Relaxed structures: Fddd BaAu2P4(111) on Cmcm Ta3N5(001)

1 cell of BaAu2P4(111) on 3 of Ta3N5(001), with [1-10] along [1-10]; the film is strained by +0.8% and −4.8% in the plane and +1.3% along its normal. The learned potential PET-MAD placed the film on the substrate, for up to three pairs of terminations. DFT then relaxed up to 6 Å on each side of the interface, with the rest of the substrate held and the rest of the film rigid, and the same atoms of each slab alone.

The interface (20 Au, 10 Ba, 75 N, 40 P and 45 Ta atoms), relaxed in r2SCAN+rVV10:
190
Lattice="-1.937 5.1202 0 -9.6851 -5.1202 0 0 0 64.8" pbc="T T F"
N -7.751 -3.101 6.834
N -5.814 2.02 6.834
N -1.94 2.02 6.834
Ta -9.688 -3.659 7.1
Ta -7.751 1.461 7.1
Ta -3.877 1.461 7.1
N -7.75 -0.303 7.556
N -3.876 -0.303 7.556
N -1.939 4.817 7.556
Ta -7.749 -1.88 8.659
Ta -3.875 -1.88 8.659
Ta -1.938 3.241 8.659
N -9.686 -2.613 8.769
N -5.812 -2.613 8.769
N -3.875 2.507 8.769
N -7.747 -0.463 10.167
N -3.873 -0.463 10.167
N -1.935 4.658 10.167
N -7.749 -3.133 10.571
N -5.812 1.987 10.571
N -1.938 1.987 10.571
Ta -9.683 -3.74 10.769
Ta -7.745 1.38 10.769
Ta -3.871 1.38 10.769
Ta -7.748 -1.369 11.981
Ta -3.874 -1.369 11.981
Ta -1.937 3.752 11.981
N -9.685 -1.963 12.121
N -5.811 -1.963 12.121
N -3.874 3.158 12.121
N -9.685 -4.639 12.588
N -7.748 0.482 12.588
N -3.874 0.482 12.588
Ta -9.685 -3.104 13.932
N -7.748 -2.426 13.932
Ta -7.748 2.016 13.932
Ta -3.874 2.016 13.932
N -5.811 2.694 13.932
N -1.937 2.694 13.932
N -9.685 -4.639 15.276
N -7.748 0.482 15.276
N -3.874 0.482 15.276
N -9.685 -1.963 15.744
N -5.811 -1.963 15.744
N -3.874 3.158 15.744
Ta -7.748 -1.369 15.884
Ta -3.874 -1.369 15.884
Ta -1.937 3.752 15.884
Ta -9.685 -3.752 17.117
Ta -7.748 1.368 17.117
Ta -3.874 1.368 17.117
N -7.748 -3.158 17.257
N -5.811 1.963 17.257
N -1.937 1.963 17.257
N -7.748 -0.482 17.725
N -3.874 -0.482 17.725
N -1.937 4.639 17.725
N -9.685 -2.694 19.069
N -5.811 -2.694 19.069
Ta -7.748 -2.016 19.069
Ta -3.874 -2.016 19.069
N -3.874 2.426 19.069
Ta -1.937 3.104 19.069
N -7.748 -0.482 20.412
N -3.874 -0.482 20.412
N -1.937 4.639 20.412
N -7.748 -3.158 20.88
N -5.811 1.963 20.88
N -1.937 1.963 20.88
Ta -9.685 -3.752 21.02
Ta -7.748 1.368 21.02
Ta -3.874 1.368 21.02
Ta -7.748 -1.369 22.253
Ta -3.874 -1.369 22.253
Ta -1.937 3.752 22.253
N -9.685 -1.963 22.393
N -5.811 -1.963 22.393
N -3.874 3.158 22.393
N -9.685 -4.639 22.861
N -7.748 0.482 22.861
N -3.874 0.482 22.861
Ta -9.685 -3.104 24.204
N -7.748 -2.426 24.204
Ta -7.748 2.016 24.204
Ta -3.874 2.016 24.204
N -5.811 2.694 24.204
N -1.937 2.694 24.204
N -9.685 -4.639 25.548
N -7.748 0.482 25.548
N -3.874 0.482 25.548
N -9.685 -1.963 26.016
N -5.811 -1.963 26.016
N -3.874 3.158 26.016
Ta -7.748 -1.369 26.156
Ta -3.874 -1.369 26.156
Ta -1.937 3.752 26.156
Ta -7.742 1.424 27.343
Ta -9.684 -3.73 27.363
Ta -3.881 1.397 27.369
N -7.745 -3.14 27.524
N -5.81 1.994 27.546
N -1.945 1.976 27.587
N -7.772 -0.454 28.043
N -3.929 -0.462 28.002
N -1.827 4.661 27.953
N -5.798 -2.726 29.292
Ta -7.719 -1.911 29.339
N -9.666 -2.574 29.404
Ta -3.897 -1.901 29.407
N -3.933 2.463 29.372
Ta -1.991 3.216 29.403
N -2.364 4.842 30.462
N -3.881 -0.32 30.695
N -7.324 -0.781 30.882
Ta -7.631 1.073 30.862
N -7.736 -3.848 30.98
Ta -9.835 -3.709 31.073
Ta -3.902 1.525 31.188
N -1.988 2.188 31.209
N -5.894 1.947 31.253
Au -2.211 -0.566 32.123
P -7.458 -3.61 32.673
Ba -5.248 -1.223 33.022
Au -8.852 -1.941 33.4
P -4.099 1.757 34.125
P -1.238 -0.123 34.153
P -9.521 0.049 34.355
P -2.441 3.055 34.736
P -7.415 0.756 34.807
P -3.236 -0.011 35.161
Au -6.215 -2.376 35.848
Ba -9.485 -3.398 36.524
P -6.688 -0.232 36.624
Au -2.495 3.601 37.055
Au -2.925 0.67 37.404
P -8.508 -0.469 37.851
Ba -5.678 2.691 37.889
Au -6.974 -3.456 38.7
P -1.91 4.217 39.274
P -7.699 -1.446 39.656
P -2.78 0.983 39.763
P -1.02 2.3 39.859
P -5.797 -0.39 39.964
P -1.9 -0.937 40.351
Au -6.512 1.619 40.919
Ba -9.738 0.587 41.736
P -4.987 -1.368 41.771
Au -10.469 -2.544 42.206
Au -1.304 -0.476 42.599
P -6.792 -1.648 43.031
Ba -3.962 1.513 43.069
Au -7.195 0.486 43.88
P -9.879 -2.081 44.454
P -5.983 -2.625 44.837
P -1.063 -0.195 44.944
P -8.989 -3.998 45.039
P -4.081 -1.569 45.144
P -2.12 3.005 45.531
Au -4.796 0.441 46.099
Ba -8.021 -0.591 46.916
P -5.208 2.574 46.951
Au -8.752 -3.723 47.386
Au -1.524 3.466 47.779
Ba -2.245 0.334 48.249
P -7.012 2.294 48.212
Au -5.478 -0.692 49.06
P -8.162 -3.26 49.635
P -6.203 1.317 50.017
P -10.969 -1.373 50.124
P -9.209 -0.057 50.219
P -4.301 2.373 50.324
P -10.089 -3.294 50.711
Au -3.079 -0.738 51.279
Ba -6.304 -1.77 52.096
P -3.491 1.395 52.131
Au -8.95 0.177 52.553
Au -9.401 -2.939 52.946
P -5.296 1.33 53.409
Ba -2.392 4.09 53.521
Au -3.697 -1.59 54.191
P -8.21 0.541 54.762
P -9.004 -2.56 55.243
P -4.484 0.383 55.22
P -7.254 -1.279 55.446
P -10.202 0.586 55.77
P -2.851 1.677 55.953
Au -3.649 3.723 56.733
Ba -6.763 2.232 56.922
P -1.908 0.717 57.578
Au -9.808 0.771 57.998

The strained slab of Fddd BaAu2P4(111) alone (20 Au, 10 Ba and 40 P atoms), relaxed in r2SCAN+rVV10:
70
Lattice="-1.937 5.1202 0 -9.6851 -5.1202 0 0 0 40.32" pbc="T T F"
Au -2.317 0.189 7.163
P -10.089 0.231 7.638
Ba -5.213 -1.324 8.268
Au -8.324 -2.756 8.509
P -9.113 -0.694 9.265
P -1.724 0.38 9.361
P -4.68 2.236 9.768
P -2.908 3.528 9.859
P -7.453 0.586 9.96
P -3.705 0.397 10.358
Au -6.352 -2.567 10.977
Ba -9.596 -3.178 11.642
P -6.691 -0.368 11.771
Au -2.571 3.879 12.186
Au -3.021 0.741 12.593
P -8.524 -0.468 13.019
Ba -5.694 2.692 13.056
Au -6.99 -3.455 13.867
P -1.926 4.218 14.441
P -7.715 -1.445 14.824
P -2.796 0.984 14.931
P -1.036 2.301 15.026
P -5.813 -0.389 15.131
P -1.916 -0.936 15.518
Au -6.528 1.62 16.086
P -5.003 -1.367 16.938
Ba -9.754 0.588 16.903
Au -10.485 -2.543 17.374
Au -1.32 -0.475 17.767
P -6.808 -1.647 18.199
Ba -3.978 1.514 18.237
Au -7.211 0.487 19.047
P -9.895 -2.08 19.622
P -5.999 -2.624 20.004
P -1.079 -0.194 20.111
P -9.005 -3.997 20.206
P -4.097 -1.568 20.311
P -2.136 3.006 20.699
Au -4.812 0.442 21.266
Ba -8.037 -0.59 22.084
P -5.224 2.575 22.118
Au -8.768 -3.722 22.554
Au -1.54 3.467 22.947
Ba -2.261 0.335 23.417
P -7.028 2.295 23.379
Au -5.494 -0.691 24.228
P -8.178 -3.259 24.802
P -6.219 1.318 25.184
P -10.985 -1.372 25.291
P -9.225 -0.055 25.387
P -4.317 2.374 25.492
P -10.105 -3.293 25.879
Au -3.095 -0.737 26.447
Ba -6.321 -1.769 27.264
P -3.507 1.396 27.299
Au -8.966 0.178 27.721
Au -9.417 -2.938 28.113
P -5.312 1.331 28.577
Ba -2.408 4.091 28.688
Au -3.713 -1.589 29.359
P -8.226 0.542 29.93
P -9.02 -2.559 30.41
P -4.5 0.384 30.387
P -7.27 -1.278 30.613
P -10.218 0.587 30.938
P -2.867 1.678 31.121
Au -3.665 3.724 31.901
Ba -6.779 2.233 32.089
P -1.924 0.718 32.745
Au -9.824 0.772 33.166

The interface (20 Au, 10 Ba, 75 N, 40 P and 45 Ta atoms), relaxed in r2SCAN+rVV10:
190
Lattice="-1.937 5.1202 0 -9.6851 -5.1202 0 0 0 64.8" pbc="T T F"
N -7.751 -3.101 6.638
N -5.814 2.02 6.638
N -1.94 2.02 6.638
Ta -9.688 -3.659 6.904
Ta -7.751 1.461 6.904
Ta -3.877 1.461 6.904
N -7.75 -0.303 7.361
N -3.876 -0.303 7.361
N -1.939 4.817 7.361
Ta -7.749 -1.88 8.464
Ta -3.875 -1.88 8.464
Ta -1.938 3.241 8.464
N -9.686 -2.613 8.574
N -5.812 -2.613 8.574
N -3.875 2.507 8.574
N -7.747 -0.463 9.972
N -3.873 -0.463 9.972
N -1.935 4.658 9.972
N -7.749 -3.133 10.375
N -5.812 1.987 10.375
N -1.938 1.987 10.375
Ta -9.683 -3.74 10.573
Ta -7.745 1.38 10.573
Ta -3.871 1.38 10.573
Ta -7.748 -1.369 11.786
Ta -3.874 -1.369 11.786
Ta -1.937 3.752 11.786
N -9.685 -1.963 11.926
N -5.811 -1.963 11.926
N -3.874 3.158 11.926
N -9.685 -4.639 12.393
N -7.748 0.482 12.393
N -3.874 0.482 12.393
Ta -9.685 -3.104 13.737
N -7.748 -2.426 13.737
Ta -7.748 2.016 13.737
Ta -3.874 2.016 13.737
N -5.811 2.694 13.737
N -1.937 2.694 13.737
N -9.685 -4.639 15.081
N -7.748 0.482 15.081
N -3.874 0.482 15.081
N -9.685 -1.963 15.549
N -5.811 -1.963 15.549
N -3.874 3.158 15.549
Ta -7.748 -1.369 15.688
Ta -3.874 -1.369 15.688
Ta -1.937 3.752 15.688
Ta -9.685 -3.752 16.922
Ta -7.748 1.368 16.922
Ta -3.874 1.368 16.922
N -7.748 -3.158 17.062
N -5.811 1.963 17.062
N -1.937 1.963 17.062
N -7.748 -0.482 17.529
N -3.874 -0.482 17.529
N -1.937 4.639 17.529
N -9.685 -2.694 18.873
N -5.811 -2.694 18.873
Ta -7.748 -2.016 18.873
Ta -3.874 -2.016 18.873
N -3.874 2.426 18.873
Ta -1.937 3.104 18.873
N -7.748 -0.482 20.217
N -3.874 -0.482 20.217
N -1.937 4.639 20.217
N -7.748 -3.158 20.684
N -5.811 1.963 20.684
N -1.937 1.963 20.684
Ta -9.685 -3.752 20.825
Ta -7.748 1.368 20.825
Ta -3.874 1.368 20.825
Ta -7.748 -1.369 22.058
Ta -3.874 -1.369 22.058
Ta -1.937 3.752 22.058
N -9.685 -1.963 22.198
N -5.811 -1.963 22.198
N -3.874 3.158 22.198
N -9.685 -4.639 22.665
N -7.748 0.482 22.665
N -3.874 0.482 22.665
Ta -9.685 -3.104 24.009
N -7.748 -2.426 24.009
Ta -7.748 2.016 24.009
Ta -3.874 2.016 24.009
N -5.811 2.694 24.009
N -1.937 2.694 24.009
N -9.685 -4.639 25.353
N -7.748 0.482 25.353
N -3.874 0.482 25.353
N -9.685 -1.963 25.82
N -5.811 -1.963 25.82
N -3.874 3.158 25.82
Ta -7.748 -1.369 25.96
Ta -3.874 -1.369 25.96
Ta -1.937 3.752 25.96
Ta -3.885 1.407 27.146
Ta -9.673 -3.723 27.173
Ta -7.751 1.361 27.184
N -5.814 1.983 27.346
N -7.745 -3.156 27.367
N -1.938 1.978 27.355
N -7.779 -0.484 27.778
N -3.882 -0.451 27.79
N -1.93 4.656 27.785
N -3.9 2.51 29.102
N -9.697 -2.694 29.196
N -5.776 -2.658 29.189
Ta -3.935 -1.856 29.21
Ta -1.89 3.212 29.189
Ta -7.719 -1.974 29.271
N -7.609 -0.43 30.438
N -3.944 -0.399 30.532
N -1.902 4.721 30.45
Ta -3.935 1.446 30.738
N -7.746 -3.215 30.929
Ta -9.633 -3.779 30.957
Ta -7.718 1.305 30.959
N -1.954 1.94 30.97
N -5.787 2.007 31.138
Au -2.519 2.472 32.882
Ba -3.592 -1.165 33.163
P -8.478 1.043 33.376
Au -6.785 -1.861 33.967
P -9.484 -4.206 34.13
P -10.614 -0.976 34.936
P -7.426 0.13 34.997
P -2.704 2.804 35.135
P -5.545 1.222 35.225
P -1.615 0.917 35.478
Au -4.388 -1.899 36.229
Ba -7.709 -2.779 36.868
P -4.765 0.265 37.037
Au -10.338 -0.758 37.34
Au -1.075 1.241 37.759
P -6.632 0.042 38.214
Ba -3.803 3.203 38.252
Au -7.035 2.176 39.063
P -9.72 -0.391 39.637
P -5.823 -0.935 40.019
P -0.904 1.495 40.126
P -8.829 -2.309 40.222
P -3.922 0.121 40.327
P -1.961 4.694 40.714
Au -4.637 2.131 41.282
P -3.111 -0.857 42.134
Ba -7.862 1.098 42.099
Au -8.593 -2.033 42.569
Au -11.05 0.036 42.962
P -4.916 -1.136 43.394
Ba -2.086 2.024 43.432
Au -5.319 0.997 44.243
P -8.003 -1.57 44.817
P -4.107 -2.113 45.2
P -10.81 0.316 45.307
P -7.113 -3.487 45.402
P -2.205 -1.057 45.507
P -9.93 -1.604 45.894
Au -2.92 0.952 46.462
Ba -6.145 -0.08 47.279
P -3.332 3.085 47.314
Au -6.876 -3.211 47.75
Au -9.334 -1.143 48.142
Ba -0.37 0.846 48.612
P -5.136 2.805 48.575
Au -3.602 -0.181 49.423
P -6.287 -2.748 49.998
P -4.328 1.828 50.38
P -9.093 -0.862 50.487
P -7.333 0.455 50.582
P -2.426 2.884 50.687
P -8.213 -2.783 51.074
Au -1.204 -0.226 51.642
Ba -4.429 -1.259 52.459
P -1.616 1.907 52.494
Au -7.193 0.657 52.927
Au -7.613 -2.482 53.34
P -3.476 1.803 53.714
Ba -10.187 -0.543 54.197
Au -3.865 3.955 54.572
P -6.813 0.992 55.222
P -2.825 0.779 55.525
P -7.514 -2.291 55.721
P -5.858 -0.885 55.739
P -1.334 2.053 56.529
P -8.533 1.063 56.586
Au -2.119 4.124 57.225
Ba -5.088 2.583 57.346
Au -5.658 -0.586 58.074
P -0.494 1.055 58.165

The strained slab of Fddd BaAu2P4(111) alone (20 Au, 10 Ba and 40 P atoms), relaxed in r2SCAN+rVV10:
70
Lattice="-1.937 5.1202 0 -9.6851 -5.1202 0 0 0 40.32" pbc="T T F"
P -8.013 0.793 7.546
Au -2.527 2.58 7.473
Ba -3.168 -0.584 8.16
Au -6.177 -2.197 8.399
P -9.312 -4.175 9.01
P -6.898 -0.108 9.058
P -10.397 -0.907 9.776
P -2.412 2.844 9.841
P -5.386 1.182 9.98
P -1.442 0.961 10.288
Au -4.361 -1.985 10.913
Ba -7.693 -2.682 11.432
P -4.739 0.164 11.789
Au -10.313 -0.735 12.172
Au -1.042 1.268 12.582
P -6.608 0.036 13.01
Ba -3.778 3.197 13.048
Au -7.011 2.17 13.859
P -9.695 -0.397 14.433
P -5.799 -0.941 14.816
P -0.879 1.489 14.922
P -8.805 -2.314 15.018
P -3.897 0.115 15.123
P -1.936 4.689 15.51
Au -4.612 2.125 16.078
P -3.087 -0.863 16.93
Ba -7.837 1.093 16.895
Au -8.568 -2.039 17.365
Au -11.026 0.03 17.758
P -4.891 -1.142 18.19
Ba -2.061 2.018 18.228
Au -5.294 0.992 19.039
P -7.978 -1.575 19.613
P -4.082 -2.119 19.996
P -10.785 0.311 20.103
P -7.088 -3.493 20.198
P -2.181 -1.063 20.303
P -9.905 -1.61 20.69
Au -2.895 0.947 21.258
Ba -6.121 -0.086 22.075
P -3.307 3.079 22.11
Au -6.852 -3.217 22.546
Au -9.309 -1.148 22.938
Ba -0.345 0.84 23.408
P -5.112 2.8 23.371
Au -3.578 -0.187 24.219
P -6.262 -2.754 24.794
P -4.303 1.823 25.176
P -9.068 -0.868 25.283
P -7.309 0.449 25.378
P -2.401 2.879 25.483
P -8.188 -2.788 25.87
Au -1.179 -0.232 26.438
Ba -4.404 -1.264 27.255
P -1.591 1.901 27.29
Au -7.169 0.652 27.723
Au -7.588 -2.487 28.136
P -3.451 1.797 28.51
Ba -10.163 -0.548 28.993
Au -3.841 3.95 29.369
P -6.788 0.987 30.018
P -2.801 0.773 30.321
P -7.49 -2.297 30.517
P -5.833 -0.891 30.535
P -1.31 2.048 31.326
P -8.508 1.058 31.382
Au -2.094 4.118 32.021
Ba -5.063 2.577 32.142
Au -5.633 -0.592 32.87
P -0.47 1.05 32.961

The interface (20 Au, 10 Ba, 75 N, 40 P and 45 Ta atoms), relaxed in r2SCAN+rVV10:
190
Lattice="-1.937 5.1202 0 -9.6851 -5.1202 0 0 0 67.2" pbc="T T F"
N -7.751 -3.101 7.622
N -5.814 2.02 7.622
N -1.94 2.02 7.622
Ta -9.688 -3.659 7.887
Ta -7.751 1.461 7.887
Ta -3.877 1.461 7.887
N -7.75 -0.303 8.344
N -3.876 -0.303 8.344
N -1.939 4.817 8.344
Ta -7.749 -1.88 9.447
Ta -3.875 -1.88 9.447
Ta -1.938 3.241 9.447
N -9.686 -2.613 9.557
N -5.812 -2.613 9.557
N -3.875 2.507 9.557
N -7.747 -0.463 10.955
N -3.873 -0.463 10.955
N -1.935 4.658 10.955
N -7.749 -3.133 11.358
N -5.812 1.987 11.358
N -1.938 1.987 11.358
Ta -9.683 -3.74 11.556
Ta -7.745 1.38 11.556
Ta -3.871 1.38 11.556
Ta -7.748 -1.369 12.769
Ta -3.874 -1.369 12.769
Ta -1.937 3.752 12.769
N -9.685 -1.963 12.909
N -5.811 -1.963 12.909
N -3.874 3.158 12.909
N -9.685 -4.639 13.376
N -7.748 0.482 13.376
N -3.874 0.482 13.376
Ta -9.685 -3.104 14.72
N -7.748 -2.426 14.72
Ta -7.748 2.016 14.72
Ta -3.874 2.016 14.72
N -5.811 2.694 14.72
N -1.937 2.694 14.72
N -9.685 -4.639 16.064
N -7.748 0.482 16.064
N -3.874 0.482 16.064
N -9.685 -1.963 16.532
N -5.811 -1.963 16.532
N -3.874 3.158 16.532
Ta -7.748 -1.369 16.672
Ta -3.874 -1.369 16.672
Ta -1.937 3.752 16.672
Ta -9.685 -3.752 17.905
Ta -7.748 1.368 17.905
Ta -3.874 1.368 17.905
N -7.748 -3.158 18.045
N -5.811 1.963 18.045
N -1.937 1.963 18.045
N -7.748 -0.482 18.512
N -3.874 -0.482 18.512
N -1.937 4.639 18.512
N -9.685 -2.694 19.856
N -5.811 -2.694 19.856
Ta -7.748 -2.016 19.856
Ta -3.874 -2.016 19.856
N -3.874 2.426 19.856
Ta -1.937 3.104 19.856
N -7.748 -0.482 21.2
N -3.874 -0.482 21.2
N -1.937 4.639 21.2
N -7.748 -3.158 21.668
N -5.811 1.963 21.668
N -1.937 1.963 21.668
Ta -9.685 -3.752 21.808
Ta -7.748 1.368 21.808
Ta -3.874 1.368 21.808
Ta -7.748 -1.369 23.041
Ta -3.874 -1.369 23.041
Ta -1.937 3.752 23.041
N -9.685 -1.963 23.181
N -5.811 -1.963 23.181
N -3.874 3.158 23.181
N -9.685 -4.639 23.648
N -7.748 0.482 23.648
N -3.874 0.482 23.648
Ta -9.685 -3.104 24.992
N -7.748 -2.426 24.992
Ta -7.748 2.016 24.992
Ta -3.874 2.016 24.992
N -5.811 2.694 24.992
N -1.937 2.694 24.992
N -9.685 -4.639 26.336
N -7.748 0.482 26.336
N -3.874 0.482 26.336
N -9.685 -1.963 26.804
N -5.811 -1.963 26.804
N -3.874 3.158 26.804
Ta -7.748 -1.369 26.944
Ta -3.874 -1.369 26.944
Ta -1.937 3.752 26.944
Ta -9.688 -3.739 28.146
Ta -7.736 1.395 28.139
Ta -3.878 1.392 28.159
N -7.739 -3.144 28.321
N -5.811 1.989 28.352
N -1.939 1.964 28.354
N -1.891 4.654 28.747
N -7.77 -0.471 28.778
N -3.924 -0.458 28.771
N -5.818 -2.73 30.128
N -9.643 -2.648 30.147
Ta -7.718 -1.924 30.164
Ta -3.87 -1.873 30.249
N -3.892 2.572 30.165
Ta -1.936 3.227 30.231
N -1.946 4.747 31.414
N -7.494 -0.489 31.482
N -3.91 -0.337 31.492
Ta -9.699 -3.717 31.828
Ta -7.699 1.302 31.805
Ta -3.829 1.472 31.905
N -1.906 1.965 31.939
N -5.876 2.015 32.008
N -7.712 -3.223 32.053
Ba -5.388 -1.074 33.663
Au -8.215 -2.557 34.004
P -4.171 1.76 34.408
Au -2.373 -1.158 35.085
P -7.359 1.339 35.542
P -3.101 0.84 36.01
P -8.321 -1.943 36.222
P -6.588 -0.493 36.416
P -1.343 2.09 36.445
P -7.239 -3.758 36.822
Au -2.208 4.082 37.314
Ba -5.479 3.041 38.025
P -0.707 1.056 38.269
Au -6.298 -0.118 38.704
Au -6.665 -3.146 39.035
Ba -9.416 -1.142 39.516
P -2.56 0.818 39.478
Au -2.963 2.952 40.327
P -5.648 0.384 40.901
P -1.751 -0.159 41.284
P -6.517 -2.85 41.391
P -4.757 -1.533 41.486
P -9.535 -4.223 41.591
P -7.574 0.35 41.978
Au -10.25 -2.214 42.546
P -10.662 -0.081 43.398
Ba -3.79 1.874 43.363
Au -4.521 -1.257 43.834
Au -6.978 0.811 44.227
Ba -7.699 -2.32 44.697
P -0.844 -0.36 44.659
Au -1.247 1.773 45.507
P -3.931 -0.794 46.082
P -1.972 3.783 46.464
P -6.737 1.092 46.571
P -4.978 2.409 46.666
P -9.755 -0.282 46.771
P -5.858 -0.828 47.158
Au -8.533 -3.392 47.726
Ba -2.073 0.696 48.543
P -8.945 -1.259 48.578
Au -4.741 2.685 49.014
Au -5.262 -0.367 49.407
P -10.749 -1.539 49.839
Ba -7.92 1.622 49.877
Au -9.215 -4.525 50.688
P -4.152 3.148 51.262
P -9.94 -2.516 51.644
P -5.021 -0.086 51.751
P -3.261 1.231 51.847
P -8.039 -1.46 51.952
P -4.141 -2.007 52.339
Au -8.754 0.55 52.906
Ba -2.294 4.638 53.724
P -7.229 -2.438 53.758
Au -3.132 1.517 54.196
Au -3.606 -1.526 54.537
P -9.021 -2.638 55.09
Ba -6.291 0.403 55.285
Au -9.441 -0.538 56.04
P -2.694 2.169 56.434
P -3.432 -1.165 56.825
P -1.724 0.268 56.813
P -8.254 -3.629 56.887
P -6.663 -2.31 57.636
P -4.535 2.146 57.654
Au -7.509 -0.281 58.447
Au -1.008 0.434 58.968
P -7.667 1.862 59.322
Ba -4.413 -0.337 59.549

The strained slab of Fddd BaAu2P4(111) alone (20 Au, 10 Ba and 40 P atoms), relaxed in r2SCAN+rVV10:
70
Lattice="-1.937 5.1202 0 -9.6851 -5.1202 0 0 0 40.32" pbc="T T F"
Ba -5.255 -1.331 7.24
P -3.975 1.661 7.55
Au -8.606 -1.953 7.713
Au -4.211 3.809 8.47
P -7.161 1.335 9.209
P -3.132 0.746 9.291
P -8.043 -1.925 9.934
P -6.332 -0.517 9.941
P -1.4 1.975 9.894
P -9.056 1.284 10.335
Au -2.206 3.993 10.777
Ba -5.355 3.022 11.548
P -0.7 0.983 11.714
Au -6.146 -0.17 12.244
Au -6.639 -3.171 12.577
P -2.502 0.786 13.017
Ba -9.357 -1.173 13.055
Au -2.905 2.92 13.865
P -5.589 0.353 14.44
P -1.693 -0.191 14.822
P -6.459 -2.881 14.929
P -4.699 -1.564 15.024
P -9.477 -4.255 15.129
P -7.516 0.319 15.517
Au -10.191 -2.245 16.084
P -10.603 -0.113 16.936
Ba -3.732 1.843 16.901
Au -4.463 -1.289 17.372
Au -6.92 0.78 17.765
Ba -7.641 -2.352 18.235
P -0.786 -0.392 18.197
Au -1.189 1.742 19.046
P -3.873 -0.826 19.62
P -1.914 3.751 20.002
P -6.679 1.06 20.109
P -4.92 2.377 20.205
P -9.697 -0.313 20.31
P -5.8 -0.86 20.697
Au -8.475 -3.424 21.265
P -8.887 -1.291 22.116
Ba -2.015 0.664 22.082
Au -4.683 2.653 22.552
Au -5.204 -0.399 22.945
P -10.691 -1.571 23.377
Ba -7.862 1.59 23.415
Au -9.157 -4.557 24.226
P -4.093 3.116 24.8
P -9.882 -2.547 25.183
P -4.963 -0.118 25.29
P -3.203 1.199 25.385
P -7.981 -1.492 25.49
P -4.083 -2.038 25.877
Au -8.696 0.518 26.445
P -7.17 -2.469 27.297
Ba -2.236 4.606 27.262
Au -3.074 1.485 27.734
Au -3.547 -1.558 28.076
P -8.963 -2.67 28.628
Ba -6.233 0.372 28.823
Au -9.382 -0.569 29.578
P -2.636 2.138 29.973
P -8.195 -3.661 30.425
P -3.374 -1.197 30.363
P -1.666 0.236 30.352
P -6.605 -2.342 31.174
P -4.477 2.114 31.193
Au -7.451 -0.312 31.985
Au -0.95 0.403 32.507
P -7.608 1.83 32.86
Ba -4.355 -0.369 33.087
